Computed properties of CrFe3Se4 (P-43m)

CrFe3Se4 was built from CrCu3Te4 (P-43m; itself a constructed crystal) by replacing Cu by Fe, then replacing Te by Se.

How was it computed?
PBEsol: plane-wave DFT (GPAW), gave the structure
MACE-MPA-0: machine-learned potential, relaxed for itself
r2SCAN: meta-GGA DFT (VASP), relaxed for itself

Computing times, on virtual CPUs of a shared Intel Xeon server
Method | k-points | One run
PBEsol (GPAW) | 7×7×7 | 94 s on 4 CPUs
r2SCAN+SOC (VASP) | 7×7×7 | not given
r2SCAN (VASP) | 7×7×7 | not given
OFR2 (VASP) | 7×7×7 | not given
MACE-MPA-0 | n/a | under 1 s on 1 CPU
PBEsol+DMFT (w2dynamics) | 10×10×10 | not given
One run is the wall time to compute the 8-atom cell from scratch, at fixed geometry with those k-points, plus any analysis of its bands, orbitals and charges, which differs between methods. DMFT's k-points and times are for primitive cells, which can have fewer atoms, and one run covers its bands and all the iterations of its loop.

The density of states is a broadened average over interpolated bands, and can be 20% or more from the value at the Fermi level itself. Bulk CrFe3Se4 was computed with parallel spins. At its relaxed geometry under PBEsol, one antiparallel start ends within 15 meV per magnetic atom, so the true order is left open.

Where are the atoms?
data_CrFe3Se4
_symmetry_space_group_name_H-M 'P-43m'
_symmetry_Int_Tables_number 215
_cell_length_a 5.409
_cell_length_b 5.409
_cell_length_c 5.409
_cell_angle_alpha 90
_cell_angle_beta 90
_cell_angle_gamma 90
loop_
_atom_site_label
_atom_site_fract_x
_atom_site_fract_y
_atom_site_fract_z
Cr1 0.5 0.5 0.5
Fe1 0 0.5 0.5
Se1 0.2476 0.2476 0.2476

What is known of its stability?
At 0 K, MACE-MPA-0 finds no imaginary vibration in a supercell of 64 atoms.

What does the calculation predict?
Property | Method and value
Formation energy (eV/atom) | MACE-MPA-0 gives −0.182
Spin moment per atom (μB) | r2SCAN gives 1.46
Volume per atom (Å³) | MACE-MPA-0 gives 19.36
Bulk modulus (GPa) | MACE-MPA-0 gives 34
Density of states at E_F (states/eV per atom) | r2SCAN gives 0.40

OptB88-vdW in the program VASP disagrees on the density of states at E_F, giving 1.20 states/eV per atom. The hybrid HSE06 in the program VASP has no result, as it failed a test of convergence. Dynamical mean-field theory (PBEsol+DMFT in w2dynamics; U = 4.5 eV and J = 0.7 eV on Cr d; U = 6.6 eV and J = 0.82 eV on Fe d; a static U of 3 eV on Se p) describes the paramagnet at 600 K. Such results depend on U and J, and some true Mott insulators stay metals. The paramagnet is a bad metal, in which d electrons of Fe scatter too strongly to form quasiparticles, so it has no mass enhancement. It has unscreened d moments of up to 2.4 μB.